Relaxed surfaces of Sr2WO5 (Pnma)

Miller indices refer to the conventional cell with roughly a = 7.2 Å, b = 5.6 Å, c = 11.0 Å. A slab's termination, or an adsorbate's site, needn't be the most stable one. Unless it was free, the lattice is the bulk crystal's, which may come from another functional.

A (001) slab (40 O, 16 Sr and 8 W atoms), relaxed in r2SCAN+rVV10 with the first 36 atoms held:
64
Lattice="5.5258 0 0 0 7.1567 0 0 0 36.479" pbc="T T F"
O 4.144 0.274 12.286
Sr 1.381 0.157 12.415
Sr 1.381 3.735 13.155
O 4.144 3.852 13.283
O 2.768 6.016 14.3
O 5.521 6.016 14.3
O 1.381 1.615 14.376
Sr 4.144 1.31 14.579
W 4.144 4.926 14.804
O 0 3.578 15.512
O 2.763 3.578 15.512
W 1.381 2.231 16.22
Sr 1.381 5.847 16.445
O 4.144 5.541 16.648
O 0.005 1.141 16.724
O 2.758 1.141 16.724
O 1.381 3.305 17.741
Sr 4.144 3.421 17.87
Sr 4.144 7 18.609
O 1.381 6.883 18.738
O 4.144 1.963 19.831
O 0.005 4.719 19.755
O 2.758 4.719 19.755
Sr 1.381 2.269 20.034
W 1.381 5.809 20.259
O 0 0 20.967
O 2.763 0 20.967
W 4.144 1.347 21.675
Sr 4.144 4.888 21.9
O 1.381 5.194 22.103
O 2.768 2.438 22.179
O 5.521 2.438 22.179
O 4.144 0.274 23.196
Sr 1.381 0.157 23.324
Sr 1.381 3.735 24.064
O 4.144 3.852 24.193
O 1.381 7.031 7.879
Sr 4.144 6.743 7.968
O 0.031 4.737 8.81
O 2.732 4.737 8.81
O 4.144 1.819 8.921
Sr 1.381 2.375 9.113
W 1.381 5.846 9.347
O 2.781 7.099 10.107
O 5.508 7.099 10.107
W 4.144 1.361 10.758
Sr 4.144 4.877 11.005
O 0.009 2.443 11.243
O 2.754 2.443 11.243
O 1.381 5.165 11.18
O 0.009 6.021 25.236
O 2.754 6.021 25.236
O 1.381 1.587 25.299
Sr 4.144 1.299 25.474
W 4.144 4.94 25.721
O 2.781 3.521 26.372
O 5.508 3.521 26.372
W 1.381 2.268 27.132
Sr 1.381 5.953 27.366
O 4.144 5.397 27.558
O 0.031 1.158 27.669
O 2.732 1.158 27.669
Sr 4.144 3.165 28.511
O 1.381 3.453 28.6
